Relaxed structures: GdAlO3

One point defect at a time was put into GdAlO3: O vacancy (5-fold site); Al vacancy; Gd vacancy. The perfect cell has 40 atoms. Its lattice was held, and the atoms relaxed.

GdAlO3 (Imma), spin-polarized, relaxed in PBEsol:
{"group": "Imma", "cell": {"a": 5.225, "b": 7.427, "c": 5.278}, "sites": [["Al", "4a", 0, 0, 0], ["Gd", "4e", 0, 0.25, 0.5105], ["O", "4e", 0, 0.25, 0.0815], ["O", "8g", 0.25, 0.0447, 0.75]]}

GdAlO3 (Imma), spin-polarized, relaxed in r2SCAN:
{"group": "Imma", "cell": {"a": 5.238, "b": 7.44, "c": 5.287}, "sites": [["Al", "4a", 0, 0, 0], ["Gd", "4e", 0, 0.25, 0.5092], ["O", "4e", 0, 0.25, 0.078], ["O", "8g", 0.25, 0.0424, 0.75]]}

A neutral O vacancy (5-fold site) in GdAlO3 (Imma), 40-atom cell, spin-polarized, relaxed in PBEsol:
{"group": "Fmm2", "cell": {"a": 10.45, "b": 14.853, "c": 10.556}, "sites": [["Al", "8c", 0, 0.1246, 0.8749], ["Al", "8c", 0, 0.1257, 0.3762], ["Al", "16e", 0.2498, 0.1246, 0.6249], ["Gd", "4a", 0, 0, 0.1231], ["Gd", "4a", 0, 0, 0.6174], ["Gd", "8b", 0.25, 0.25, 0.37], ["Gd", "8c", 0, 0.2486, 0.1302], ["Gd", "8d", 0.2486, 0, 0.8799], ["O", "4a", 0, 0, 0.8331], ["O", "8b", 0.25, 0.25, 0.0851], ["O", "8c", 0, 0.2499, 0.4151], ["O", "8d", 0.2495, 0, 0.6647], ["O", "16e", 0.1242, 0.1448, 0.2502], ["O", "16e", 0.1245, 0.1032, 0.0007], ["O", "16e", 0.125, 0.1029, 0.4991], ["O", "16e", 0.1252, 0.1479, 0.75]]}

A neutral O vacancy (5-fold site) in GdAlO3 (Imma), 40-atom cell, spin-polarized, relaxed in r2SCAN:
{"group": "Fmm2", "cell": {"a": 10.476, "b": 14.881, "c": 10.573}, "sites": [["Al", "8c", 0, 0.1244, 0.8751], ["Al", "8c", 0, 0.1255, 0.3758], ["Al", "16e", 0.2499, 0.1247, 0.6249], ["Gd", "4a", 0, 0, 0.1249], ["Gd", "4a", 0, 0, 0.6182], ["Gd", "8b", 0.25, 0.25, 0.3707], ["Gd", "8c", 0, 0.249, 0.1295], ["Gd", "8d", 0.2495, 0, 0.8794], ["O", "4a", 0, 0, 0.8344], ["O", "8b", 0.25, 0.25, 0.0867], ["O", "8c", 0, 0.2499, 0.4135], ["O", "8d", 0.2494, 0, 0.6632], ["O", "16e", 0.1243, 0.1442, 0.2501], ["O", "16e", 0.1247, 0.1042, 0.0006], ["O", "16e", 0.1249, 0.1041, 0.4995], ["O", "16e", 0.1252, 0.1468, 0.75]]}

A neutral Al vacancy in GdAlO3 (Imma), 40-atom cell, spin-polarized, relaxed in PBEsol:
{"group": "C2/m", "cell": {"a": 10.556, "b": 10.45, "c": 9.111, "beta": 125.4}, "sites": [["Al", "2b", 0, 0.5, 0], ["Al", "4e", 0.25, 0.25, 0], ["Al", "4h", 0, 0.2502, 0.5], ["Al", "4i", 0.2448, 0.5, 0.4842], ["Gd", "4i", 0.1179, 0, 0.7563], ["Gd", "4i", 0.125, 0.5, 0.7569], ["Gd", "8j", 0.1161, 0.2326, 0.2405], ["O", "4i", 0.1679, 0.5, 0.2451], ["O", "4i", 0.1828, 0, 0.2735], ["O", "8j", 0.0998, 0.3734, 0.4474], ["O", "8j", 0.1002, 0.1243, 0.4539], ["O", "8j", 0.1015, 0.3736, 0.9558], ["O", "8j", 0.1082, 0.1275, 0.9549], ["O", "8j", 0.1657, 0.2546, 0.7485]]}

A neutral Al vacancy in GdAlO3 (Imma), 40-atom cell, spin-polarized, relaxed in r2SCAN:
{"group": "C2/m", "cell": {"a": 10.573, "b": 10.476, "c": 9.127, "beta": 125.39}, "sites": [["Al", "2b", 0, 0.5, 0], ["Al", "4e", 0.25, 0.25, 0], ["Al", "4h", 0, 0.2501, 0.5], ["Al", "4i", 0.2477, 0.5, 0.4838], ["Gd", "4i", 0.119, 0, 0.757], ["Gd", "4i", 0.1217, 0.5, 0.7575], ["Gd", "8j", 0.1175, 0.2367, 0.2416], ["O", "4i", 0.1648, 0.5, 0.2453], ["O", "4i", 0.1815, 0, 0.2711], ["O", "8j", 0.1014, 0.1248, 0.456], ["O", "8j", 0.1029, 0.3741, 0.9588], ["O", "8j", 0.1046, 0.375, 0.455], ["O", "8j", 0.1077, 0.1282, 0.9544], ["O", "8j", 0.1627, 0.2559, 0.7482]]}

A neutral Gd vacancy in GdAlO3 (Imma), 40-atom cell, spin-polarized, relaxed in PBEsol:
{"group": "Fmm2", "cell": {"a": 10.45, "b": 14.853, "c": 10.556}, "sites": [["Al", "8c", 0, 0.1243, 0.1266], ["Al", "8c", 0, 0.1249, 0.6217], ["Al", "16e", 0.2475, 0.1225, 0.3765], ["Gd", "4a", 0, 0, 0.8713], ["Gd", "8b", 0.25, 0.25, 0.124], ["Gd", "8c", 0, 0.2463, 0.3794], ["Gd", "8d", 0.2475, 0, 0.13], ["O", "4a", 0, 0, 0.0861], ["O", "4a", 0, 0, 0.6002], ["O", "8b", 0.25, 0.25, 0.3384], ["O", "8c", 0, 0.249, 0.6641], ["O", "8d", 0.2348, 0, 0.9149], ["O", "16e", 0.1227, 0.1476, 0.9979], ["O", "16e", 0.124, 0.1049, 0.7497], ["O", "16e", 0.1282, 0.1469, 0.5029], ["O", "16e", 0.1333, 0.1109, 0.2415]]}

A neutral Gd vacancy in GdAlO3 (Imma), 40-atom cell, spin-polarized, relaxed in r2SCAN (doubtful):
{"group": "Fmm2", "cell": {"a": 10.476, "b": 14.881, "c": 10.573}, "sites": [["Al", "8c", 0, 0.1245, 0.126], ["Al", "8c", 0, 0.127, 0.6216], ["Al", "16e", 0.2477, 0.1221, 0.3772], ["Gd", "4a", 0, 0, 0.8735], ["Gd", "8b", 0.25, 0.25, 0.1229], ["Gd", "8c", 0, 0.2457, 0.3788], ["Gd", "8d", 0.2456, 0, 0.1294], ["O", "4a", 0, 0, 0.0881], ["O", "4a", 0, 0, 0.5973], ["O", "8b", 0.25, 0.25, 0.3388], ["O", "8c", 0, 0.2496, 0.6629], ["O", "8d", 0.2357, 0, 0.9137], ["O", "16e", 0.1233, 0.1461, 0.9988], ["O", "16e", 0.1243, 0.1047, 0.7482], ["O", "16e", 0.1277, 0.1464, 0.5027], ["O", "16e", 0.1309, 0.1109, 0.2439]]}
